Relaxed point defects in BaCu2Se2 (Pnma)

Each is one defect in a periodic cell, named by the atoms that it adds and removes. Nearby atoms may have rearranged, and its site needn't be the most stable one. Unless it was free, the lattice is the bulk crystal's, which may come from another functional.

One interstitial H atom (Ba12Cu24HSe24, charge +1), loosely relaxed in r2SCAN:
61
Lattice="-9.5783 0 0 0 0 -10.7854 0 -12.5892 0" pbc="T T T"
Se -6.004 -11.52 -10.35
Cu -8.828 -7.359 -10.302
Se -6.306 -7.32 -10.345
Cu -8.84 -3.147 -10.308
Se -6.316 -3.135 -10.339
Cu -9.27 -11.518 -10.234
H -7.6 -11.515 -10.146
Cu -5.289 -5.222 -9.562
Cu -5.263 -9.336 -9.543
Cu -5.294 -1.118 -9.515
Se -9.349 -5.245 -8.961
Se -9.358 -1.033 -8.956
Se -9.356 -9.437 -8.947
Ba -2.456 -7.313 -8.865
Ba -2.461 -3.16 -8.864
Ba -2.552 -11.539 -8.807
Ba -7.25 -7.319 -7.263
Ba -7.263 -3.15 -7.264
Ba -7.263 -11.529 -7.248
Se -4.577 -9.431 -7.184
Se -4.57 -5.245 -7.193
Se -4.583 -1.044 -7.173
Cu -0.504 -9.433 -6.589
Cu -0.507 -5.22 -6.595
Cu -0.513 -1.025 -6.593
Cu -4.005 -7.351 -5.851
Cu -4.038 -3.147 -5.855
Cu -4.034 -11.521 -5.82
Se -1.507 -11.521 -5.802
Se -1.487 -7.327 -5.829
Se -1.506 -3.128 -5.824
Se -8.039 -9.431 -4.936
Cu -5.519 -9.429 -4.899
Se -8.057 -5.237 -4.936
Cu -5.528 -5.226 -4.912
Cu -5.54 -1.07 -4.898
Se -8.058 -1.038 -4.935
Cu -9.051 -11.521 -4.202
Cu -9.063 -7.342 -4.186
Cu -9.064 -3.144 -4.181
Se -4.981 -11.532 -3.556
Se -4.985 -7.331 -3.568
Se -4.991 -3.135 -3.561
Ba -2.284 -9.397 -3.502
Ba -2.306 -5.236 -3.481
Ba -2.29 -1.06 -3.502
Ba -7.088 -9.402 -1.902
Ba -7.097 -5.232 -1.889
Ba -7.095 -1.051 -1.895
Se -0.17 -11.516 -1.817
Se -0.197 -7.322 -1.81
Se -0.212 -3.125 -1.808
Cu -3.986 -11.509 -1.337
Cu -4.273 -7.327 -1.206
Cu -4.276 -3.145 -1.202
Cu -0.771 -9.376 -0.483
Cu -0.741 -5.225 -0.463
Cu -0.79 -1.075 -0.469
Se -3.264 -9.416 -0.406
Se -3.27 -5.234 -0.415
Se -3.284 -1.038 -0.406

One interstitial H atom (Ba12Cu24HSe24, charge -1), loosely relaxed in r2SCAN:
61
Lattice="-9.5783 0 0 0 0 -10.7854 0 -12.5892 0" pbc="T T T"
Cu -8.784 -11.502 -10.378
Se -6.239 -11.503 -10.372
Se -6.305 -7.342 -10.398
Cu -8.786 -3.188 -10.366
Se -6.244 -3.178 -10.367
Cu -8.832 -7.368 -10.339
Cu -5.298 -9.404 -9.584
Cu -5.3 -5.279 -9.585
Cu -5.303 -1.047 -9.579
Se -9.127 -1.048 -9.106
Se -9.35 -9.431 -8.981
Se -9.356 -5.271 -8.989
Ba -2.502 -11.503 -8.916
Ba -2.465 -7.35 -8.901
Ba -2.509 -3.181 -8.91
H -2.271 -1.064 -8.006
Ba -7.325 -11.579 -7.288
Ba -7.257 -7.338 -7.313
Ba -7.328 -3.115 -7.286
Se -4.593 -9.445 -7.229
Se -4.596 -5.261 -7.226
Se -4.773 -1.051 -7.166
Cu -0.991 -1.057 -7.063
Cu -0.517 -9.433 -6.612
Cu -0.519 -5.247 -6.612
Cu -4.002 -11.591 -5.898
Se -1.466 -11.542 -5.857
Cu -4.039 -7.363 -5.893
Cu -4.017 -3.104 -5.898
Se -1.475 -3.146 -5.854
Se -1.507 -7.344 -5.845
Se -8.045 -9.445 -4.978
Se -8.05 -5.246 -4.974
Cu -5.523 -9.453 -4.938
Cu -5.523 -5.209 -4.934
Se -8.055 -1.051 -4.881
Cu -5.599 -1.068 -4.842
Cu -9.063 -11.539 -4.189
Cu -9.006 -7.355 -4.2
Cu -9.066 -3.146 -4.192
Se -4.946 -11.53 -3.588
Se -4.998 -7.336 -3.612
Se -4.946 -3.152 -3.579
Ba -2.298 -9.446 -3.533
Ba -2.294 -5.239 -3.535
Ba -2.253 -1.044 -3.537
Ba -7.084 -9.449 -1.931
Se -0.184 -7.334 -1.854
Ba -7.086 -5.231 -1.928
Ba -7.089 -1.037 -1.86
Se -0.206 -11.515 -1.836
Se -0.2 -3.16 -1.838
Cu -4.27 -7.356 -1.272
Cu -4.219 -11.52 -1.231
Cu -4.214 -3.157 -1.227
Se -3.243 -9.405 -0.476
Cu -0.728 -9.43 -0.492
Se -3.249 -5.289 -0.479
Cu -0.731 -5.235 -0.497
Se -3.237 -1.051 -0.455
Cu -0.733 -1.073 -0.457

One interstitial H atom (Ba12Cu24HSe24, atomic moments summing to 0.8 μB), loosely relaxed in r2SCAN:
61
Lattice="-9.5783 0 0 0 0 -10.7854 0 -12.5892 0" pbc="T T T"
Cu -8.775 -11.508 -10.396
Se -6.265 -11.531 -10.403
Se -6.299 -7.338 -10.393
Cu -8.781 -3.178 -10.393
Se -6.269 -3.146 -10.406
Cu -8.82 -7.369 -10.345
Cu -5.295 -9.432 -9.608
Cu -5.298 -5.237 -9.604
Cu -5.296 -1.049 -9.588
Se -9.168 -1.051 -9.097
Se -9.344 -9.452 -8.989
Se -9.348 -5.256 -8.996
Ba -2.454 -11.541 -8.904
Ba -2.459 -7.349 -8.92
Ba -2.461 -3.159 -8.901
H -2.023 -1.058 -7.65
Ba -7.256 -11.526 -7.337
Ba -7.246 -7.342 -7.331
Ba -7.26 -3.161 -7.341
Se -4.575 -9.439 -7.248
Se -4.577 -5.255 -7.241
Se -4.667 -1.045 -7.198
Cu -0.702 -1.054 -6.789
Cu -0.501 -9.426 -6.61
Cu -0.504 -5.262 -6.614
Cu -4.041 -11.519 -5.884
Cu -4.038 -7.359 -5.889
Se -1.516 -7.345 -5.856
Cu -4.048 -3.144 -5.884
Se -1.52 -11.484 -5.816
Se -1.526 -3.204 -5.817
Se -8.037 -9.439 -4.995
Cu -5.518 -9.439 -4.952
Se -8.047 -5.255 -4.993
Cu -5.524 -5.219 -4.952
Se -8.167 -1.05 -5.043
Cu -5.618 -1.074 -4.936
Cu -9.07 -11.515 -4.204
Cu -9.062 -7.357 -4.217
Cu -9.069 -3.168 -4.212
Se -5.014 -11.553 -3.606
Se -4.996 -7.335 -3.602
Se -5.009 -3.133 -3.594
Ba -2.324 -9.423 -3.498
Ba -2.323 -5.266 -3.502
Ba -2.314 -1.049 -3.52
Se -0.218 -11.534 -1.853
Ba -7.095 -9.432 -1.941
Ba -7.1 -5.244 -1.936
Se -0.217 -3.151 -1.861
Ba -7.129 -1.041 -1.942
Se -0.205 -7.337 -1.845
Cu -4.284 -11.539 -1.236
Cu -4.279 -7.364 -1.228
Cu -4.264 -3.148 -1.229
Se -3.26 -9.444 -0.455
Cu -0.732 -9.441 -0.49
Se -3.27 -5.26 -0.457
Cu -0.74 -5.227 -0.489
Cu -0.742 -1.072 -0.479
Se -3.253 -1.048 -0.451
